Relaxed surfaces of GaNi11Ge4Si2O24 (P-3m1)

Miller indices refer to the conventional cell with roughly a = 5.8 Å, c = 14.2 Å. A slab's termination, or an adsorbate's site, needn't be the most stable one. Unless it was free, the lattice is the bulk crystal's, which may come from another functional.

A (01-12) slab (3 Ga, 12 Ge, 33 Ni, 72 O and 6 Si atoms, net moment 62.5 μB), relaxed in r2SCAN with the first 60 atoms held:
126
Lattice="5.7532 0 0 0 17.4446 0 0 0 26.2486" pbc="T T F"
O 1.433 13.11 11.142
O 4.32 13.11 11.142
O 1.498 16.052 11.08
O 4.256 16.052 11.08
Ga 0 0 11.164
O 1.498 1.392 11.249
O 4.256 1.392 11.249
Ni 0 2.903 11.177
O 1.433 4.335 11.186
O 4.32 4.335 11.186
Ni 0 5.805 11.171
O 1.432 7.254 11.169
O 4.322 7.254 11.169
Ni 0 8.722 11.164
O 1.432 10.19 11.159
O 4.322 10.19 11.159
Ni 0 11.639 11.157
Ni 0 14.541 11.151
Si 2.877 1.397 12.215
Ge 2.877 7.235 12.199
Ge 2.877 13.068 12.186
O 0 0.09 13.209
O 2.877 0.053 13.151
O 2.877 2.757 13.209
Ni 1.431 4.319 13.212
Ni 4.322 4.319 13.212
O 0 5.753 13.224
O 2.877 5.758 13.227
O 0 8.679 13.218
O 2.877 8.684 13.224
Ni 1.438 10.145 13.209
Ni 4.315 10.145 13.209
O 0 11.607 13.194
O 2.877 11.612 13.2
O 0 14.533 13.191
O 2.877 14.538 13.194
Ni 1.446 15.972 13.206
Ni 4.307 15.972 13.206
O 0 2.793 13.267
Si 0 1.449 14.202
Ge 0 7.222 14.231
Ge 0 13.056 14.219
O 1.379 1.454 15.169
O 4.374 1.454 15.169
O 1.445 13.036 15.248
O 4.308 13.036 15.248
Ni 2.877 14.486 15.247
O 1.443 15.956 15.232
O 4.31 15.956 15.232
Ni 2.877 17.387 15.24
Ga 2.877 2.846 15.254
O 1.379 4.238 15.338
O 4.374 4.238 15.338
Ni 2.877 5.75 15.267
O 1.443 7.181 15.276
O 4.31 7.181 15.276
Ni 2.877 8.651 15.26
O 1.445 10.1 15.259
O 4.308 10.1 15.259
Ni 2.877 11.568 15.254
O 4.312 10.133 7.008
O 1.523 10.154 7.034
Ni 2.833 0.164 7.127
O 1.61 1.633 7.136
O 4.096 1.601 7.131
Ni 2.867 2.95 7.15
O 1.536 4.371 7.101
O 4.213 4.362 7.101
Ni 2.879 5.815 7.147
O 1.67 7.16 7.122
O 4.095 7.152 7.119
Ni 2.889 8.656 7.089
O 2.201 13.245 7.097
Ni 2.957 11.492 7.162
O 4.321 15.957 7.197
O 1.325 16.072 7.208
Ga 2.78 14.904 7.369
Ge 5.751 4.372 7.999
Ge 0.034 10.141 7.966
Si 5.706 15.993 8.116
Ni 1.408 1.506 9.048
Ni 4.316 1.501 9.046
Ni 1.421 7.257 9.048
Ni 4.345 7.258 9.046
O 0.022 11.682 8.993
Ni 1.487 13.079 9.043
O 5.744 14.592 9.021
O 5.742 2.922 9.138
O 0.003 5.781 9.118
O 0.011 8.743 9.096
O 2.884 8.718 9.139
Ni 4.328 13.068 9.119
O 2.867 2.889 9.201
O 2.881 5.814 9.188
O 2.917 11.651 9.157
O 5.715 17.341 9.153
O 2.861 17.4 9.21
O 2.892 14.698 9.28
Ge 2.876 4.366 10.147
Ge 2.88 10.151 10.128
Si 2.877 16.089 10.152
Si 0 4.258 16.33
Ge 0 10.102 16.327
Ge 0 15.925 16.32
O 0 2.915 17.243
O 2.877 2.871 17.206
O 0 5.646 17.185
O 2.876 0.004 17.272
Ni 1.355 1.371 17.309
Ni 4.398 1.37 17.309
O 2.877 5.645 17.341
Ni 1.366 7.168 17.27
Ni 4.387 7.168 17.27
O 0 8.635 17.339
O 2.877 8.555 17.336
O 0 11.558 17.339
O 2.875 11.573 17.317
Ni 1.39 13.01 17.253
Ni 4.361 13.01 17.255
O 0 14.465 17.313
O 2.875 14.46 17.305
O 0 17.356 17.349
Si 2.882 4.236 18.159
Ge 2.876 10.077 18.408
Ge 2.876 15.956 18.389
O 2.89 4.092 19.666

A (01-12) slab (3 Ga, 12 Ge, 33 Ni, 72 O and 6 Si atoms, net moment 61.5 μB), relaxed in r2SCAN with the first 42 atoms held:
126
Lattice="5.7532 0 0 0 17.4446 0 0 0 25.3109" pbc="T T F"
O 1.433 13.11 11.142
O 4.32 13.11 11.142
O 1.498 16.052 11.08
O 4.256 16.052 11.08
Ga 0 0 11.164
O 1.498 1.392 11.249
O 4.256 1.392 11.249
Ni 0 2.903 11.177
O 1.433 4.335 11.186
O 4.32 4.335 11.186
Ni 0 5.805 11.171
O 1.432 7.254 11.169
O 4.322 7.254 11.169
Ni 0 8.722 11.164
O 1.432 10.19 11.159
O 4.322 10.19 11.159
Ni 0 11.639 11.157
Ni 0 14.541 11.151
Si 2.877 1.397 12.215
Ge 2.877 7.235 12.199
Ge 2.877 13.068 12.186
O 0 0.09 13.209
O 2.877 0.053 13.151
O 2.877 2.757 13.209
Ni 1.431 4.319 13.212
Ni 4.322 4.319 13.212
O 0 5.753 13.224
O 2.877 5.758 13.227
O 0 8.679 13.218
O 2.877 8.684 13.224
Ni 1.438 10.145 13.209
Ni 4.315 10.145 13.209
O 0 11.607 13.194
O 2.877 11.612 13.2
O 0 14.533 13.191
O 2.877 14.538 13.194
Ni 1.446 15.972 13.206
Ni 4.307 15.972 13.206
O 0 2.793 13.267
Si 0 1.449 14.202
Ge 0 7.222 14.231
Ge 0 13.056 14.219
O 1.66 1.584 7.136
O 4.093 1.584 7.136
Ni 2.877 2.929 7.149
O 1.54 4.386 7.106
O 4.213 4.386 7.106
O 1.701 7.322 7.129
O 4.052 7.322 7.129
Ni 2.877 8.746 7.148
O 1.55 10.213 7.091
O 4.203 10.213 7.091
Ni 2.877 11.714 7.146
O 1.676 13.11 7.145
O 4.077 13.11 7.145
Ni 2.877 0.067 7.164
Ni 2.877 5.86 7.151
O 1.422 15.975 7.247
O 4.332 15.975 7.247
Ga 2.877 14.614 7.283
Ge 0 4.359 8.004
Ge 0 10.203 7.988
Si 0 15.969 8.098
Ni 1.425 1.477 9.046
Ni 4.328 1.477 9.046
O 0 2.919 9.134
O 0 5.804 9.095
Ni 1.415 7.287 9.064
Ni 4.338 7.287 9.064
O 0 8.759 9.08
O 0 11.643 9.087
Ni 1.412 13.1 9.087
Ni 4.341 13.1 9.087
O 0 14.63 9.096
O 0 17.357 9.144
O 2.877 2.893 9.197
O 2.877 5.835 9.185
O 2.877 8.726 9.167
O 2.877 11.674 9.177
O 2.877 17.411 9.234
O 2.877 14.667 9.268
Ge 2.877 4.369 10.137
Ge 2.877 10.191 10.128
Si 2.877 16.059 10.122
O 1.385 1.435 15.133
O 4.368 1.435 15.133
Ga 2.877 2.819 15.206
O 1.464 7.198 15.243
O 4.289 7.198 15.243
O 1.448 13.053 15.249
O 4.305 13.053 15.249
O 1.44 15.966 15.247
O 4.313 15.966 15.247
O 1.406 4.228 15.277
O 4.347 4.228 15.277
Ni 2.877 5.749 15.251
Ni 2.877 8.675 15.278
O 1.444 10.124 15.284
O 4.309 10.124 15.284
Ni 2.877 11.577 15.272
Ni 2.877 14.507 15.269
Ni 2.877 17.392 15.261
Si 0 4.255 16.255
Ge 0 10.109 16.342
Ge 0 15.938 16.329
O 0 5.65 17.102
O 0 2.918 17.179
O 2.877 2.861 17.166
Ni 1.374 7.157 17.229
Ni 4.38 7.157 17.229
O 2.877 0.005 17.29
Ni 1.36 1.388 17.273
Ni 4.393 1.388 17.273
O 2.877 5.639 17.324
O 0 8.621 17.33
O 2.877 8.563 17.346
O 2.877 11.587 17.337
Ni 1.387 13.02 17.251
Ni 4.366 13.02 17.251
O 0 14.477 17.328
O 2.877 14.465 17.325
O 0 11.566 17.36
O 0 17.377 17.351
Si 2.877 4.226 18.211
Ge 2.877 10.083 18.412
Ge 2.877 15.964 18.4

A (01-11) slab (3 Ga, 12 Ge, 33 Ni, 72 O and 6 Si atoms, net moment 63 μB), relaxed in r2SCAN with the first 56 atoms held:
126
Lattice="5.7532 0 0 -2.8766 15.1604 0 0 0 28.4841" pbc="T T F"
O 1.379 0.32 11.239
O 4.374 0.32 11.239
O 0 7.803 11.309
O 2.877 7.807 11.316
Ge 2.877 12.308 11.5
Ga 2.877 1.637 11.696
Ni -1.438 9.218 11.696
Ni 1.438 9.218 11.696
Ge 0 6.127 11.892
O 0 10.629 12.076
O 2.877 10.632 12.083
O 1.379 2.955 12.153
O 4.374 2.955 12.153
Ni 2.877 4.43 12.492
O 1.443 5.806 12.886
O 4.31 5.806 12.886
O 0 13.447 12.862
O 2.877 13.451 12.866
Si 0 2.699 13.085
Ni 2.877 7.226 13.268
Ni -1.446 14.829 13.265
Ni 1.446 14.829 13.265
Ge 0 11.748 13.453
O 0 1.153 13.623
O 2.877 1.172 13.689
O -1.445 8.621 13.658
O 1.445 8.621 13.658
Ni 2.877 10.036 14.049
O 0 3.74 14.408
O -1.445 11.451 14.44
O 1.445 11.451 14.44
O 2.877 3.76 14.474
Ge 0 8.325 14.644
Ni 1.446 5.244 14.832
Ni 4.307 5.244 14.832
Ni 2.877 12.847 14.829
Si 2.877 2.213 15.012
O 0 6.626 15.235
O 2.877 6.621 15.231
O -1.443 14.267 15.211
O 1.443 14.267 15.211
Ni 0 0.483 15.605
O 1.498 1.957 15.944
O 4.256 1.957 15.944
O 0 9.444 16.021
O 2.877 9.441 16.014
Ge 0 13.946 16.205
Ga 0 3.275 16.401
Ni -1.438 10.855 16.401
Ni 1.438 10.855 16.401
Ge 2.877 7.765 16.598
O 0 12.27 16.788
O 2.877 12.266 16.781
O 1.498 4.593 16.858
O 4.256 4.593 16.858
Ni 0 6.067 17.197
Ga 0 0.009 7.02
O 1.472 1.421 7.588
O 4.281 1.421 7.588
Ni 0 2.755 7.907
O 1.192 4.171 8.258
O 4.561 4.171 8.258
O 2.877 11.881 8.305
O 0 12.058 8.269
Si 2.877 1.145 8.385
Ni 0 5.508 8.638
Ge 2.877 10.124 8.648
Ni -1.458 13.186 8.6
Ni 1.458 13.186 8.6
O 0 14.712 8.887
O 1.372 6.875 8.962
O 4.381 6.875 8.962
O 2.877 14.623 9.13
Ni 0 8.29 9.35
O -1.401 9.747 9.698
O 1.401 9.747 9.698
O 2.877 2.15 9.799
O 0 2.124 9.856
Ge 2.877 6.659 9.877
Ni 0 11.19 10.016
Ni 1.439 3.613 10.1
Ni 4.314 3.613 10.1
Si 0 0.563 10.321
O 0 4.957 10.589
O 2.877 4.975 10.553
O -1.414 12.632 10.569
O 1.414 12.632 10.569
Ni 0 14.017 10.864
O -1.41 7.472 17.548
O 1.41 7.472 17.548
O 0 15.097 17.571
O 2.877 15.101 17.584
Si 2.877 4.388 17.804
Ni 1.46 1.336 18.013
Ni 4.293 1.336 18.013
Ni 0 8.878 18.014
Ge 2.877 13.376 18.148
O 0 2.775 18.275
O 2.877 2.803 18.289
O -1.44 10.271 18.362
O 1.44 10.271 18.362
Ni 0 11.654 18.786
O 2.877 5.537 18.922
O -1.44 13.099 19.127
O 1.44 13.099 19.127
O 0 5.468 19.152
Ge 2.877 9.955 19.406
Ni 1.49 6.857 19.47
Ni 4.263 6.857 19.47
Si 0 3.868 19.72
Ni 0 14.484 19.673
O 0 8.175 19.936
O 2.877 8.259 19.93
O 1.478 0.779 20
O 4.275 0.779 20
Ni 2.877 2.585 20.301
O 1.326 3.595 20.535
O 4.427 3.595 20.535
Ge 0 0.187 20.716
O 0 10.976 20.709
O 2.877 11.059 20.78
Ni -1.446 12.445 21.073
Ni 1.446 12.445 21.073
Ge 0 9.294 21.407
O 0 13.608 21.406
O 2.877 13.835 21.521

A (10-10) slab (3 Ga, 12 Ge, 33 Ni, 72 O and 6 Si atoms, net moment 63 μB), relaxed in r2SCAN:
126
Lattice="5.7532 0 0 0 14.3183 0 0 0 28.9333" pbc="T T F"
Ni 1.802 8.855 6.807
O 1.353 10.732 6.904
O 4.325 11.116 6.905
O 0.127 8.562 7.64
Ge 5.574 10.313 7.749
Ni 2.768 11.719 7.723
O 5.724 1.131 7.877
O 3.185 8.465 7.886
Ni 0.113 4.642 8.069
O 2.842 1.285 8.152
Si 5.692 13.968 8.357
Ni 1.41 2.527 8.535
O 1.464 5.948 8.487
O 4.395 5.882 8.516
Ni 4.31 2.42 8.644
O 1.328 13.194 8.669
O 4.297 13.26 8.759
Ni 0.019 7.23 9.174
Ge 2.92 5.424 9.326
O 2.87 3.627 9.441
Ga 2.823 0.126 9.549
Ge 2.919 8.972 9.498
O 2.84 10.803 9.513
O 5.694 10.819 9.509
O 5.743 3.471 9.553
O 1.43 8.367 10.266
O 4.378 8.36 10.312
Ni 1.402 11.931 10.342
Ni 4.269 11.942 10.354
O 4.372 1.082 10.539
O 1.335 1.041 10.556
Ni 2.849 2.438 11.107
O 0.01 5.96 11.076
O 2.889 5.981 11.067
Ni 0.01 9.545 11.109
Ge 5.743 4.203 11.16
O 2.841 13.212 11.234
O 5.716 13.206 11.221
Si 5.723 0.54 11.293
Ni 1.442 7.149 11.892
Ni 4.332 7.146 11.91
O 1.432 3.561 11.999
O 4.294 3.561 11.993
O 1.422 10.763 11.992
O 4.306 10.752 11.989
Ni 2.87 4.8 12.752
O 0.01 8.359 12.795
O 2.875 8.352 12.79
Ge 2.865 10.118 12.812
Ni 5.732 11.91 12.814
Si 2.848 13.777 12.811
O 2.855 1.099 12.857
O 5.725 1.113 12.883
Ni 1.44 2.399 13.647
Ni 4.274 2.403 13.645
O 1.439 5.968 13.609
O 4.309 5.966 13.615
O 1.468 13.212 13.604
O 4.229 13.208 13.601
O 2.859 3.583 14.45
Ga 5.723 0 14.467
O 5.738 3.571 14.461
Ge 5.752 5.383 14.467
Ni 2.871 7.159 14.467
Ge 5.752 8.936 14.466
O 2.859 10.735 14.484
O 5.738 10.747 14.472
O 1.468 1.107 15.329
O 4.229 1.11 15.332
O 1.439 8.35 15.324
O 4.309 8.352 15.318
Ni 1.44 11.919 15.287
Ni 4.274 11.916 15.288
Si 2.848 0.541 16.122
Ni 5.732 2.408 16.119
Ge 2.865 4.201 16.121
O 0.01 5.959 16.138
O 2.875 5.966 16.143
O 2.855 13.22 16.076
O 5.725 13.206 16.051
Ni 2.87 9.518 16.181
O 1.422 3.556 16.942
O 4.306 3.566 16.944
O 1.432 10.758 16.934
O 4.294 10.757 16.94
Ni 1.442 7.169 17.041
Ni 4.332 7.172 17.023
Si 5.723 13.779 17.641
O 2.841 1.106 17.699
O 5.716 1.112 17.712
Ni 0.01 4.773 17.825
Ge 5.743 10.116 17.773
Ni 2.849 11.881 17.826
O 2.889 8.337 17.866
O 0.01 8.359 17.857
O 4.372 13.237 18.395
O 1.335 13.278 18.377
Ni 1.402 2.387 18.591
Ni 4.269 2.376 18.579
O 4.378 5.958 18.621
O 1.43 5.951 18.667
O 2.84 3.515 19.42
O 5.694 3.499 19.424
Ge 2.919 5.346 19.435
O 5.743 10.847 19.381
Ga 2.823 14.193 19.384
O 2.87 10.691 19.492
Ge 2.92 8.894 19.608
Ni 0.019 7.089 19.759
O 4.297 1.058 20.174
O 1.328 1.125 20.264
Ni 4.31 11.898 20.289
O 1.464 8.371 20.446
O 4.395 8.436 20.417
Ni 1.41 11.792 20.399
Si 5.692 0.35 20.576
O 2.842 13.033 20.781
Ni 0.113 9.676 20.864
O 3.185 5.854 21.047
O 5.724 13.187 21.057
Ni 2.768 2.599 21.21
Ge 5.574 4.006 21.185
O 0.127 5.756 21.293
O 4.325 3.202 22.028
O 1.353 3.586 22.029
Ni 1.802 5.463 22.126
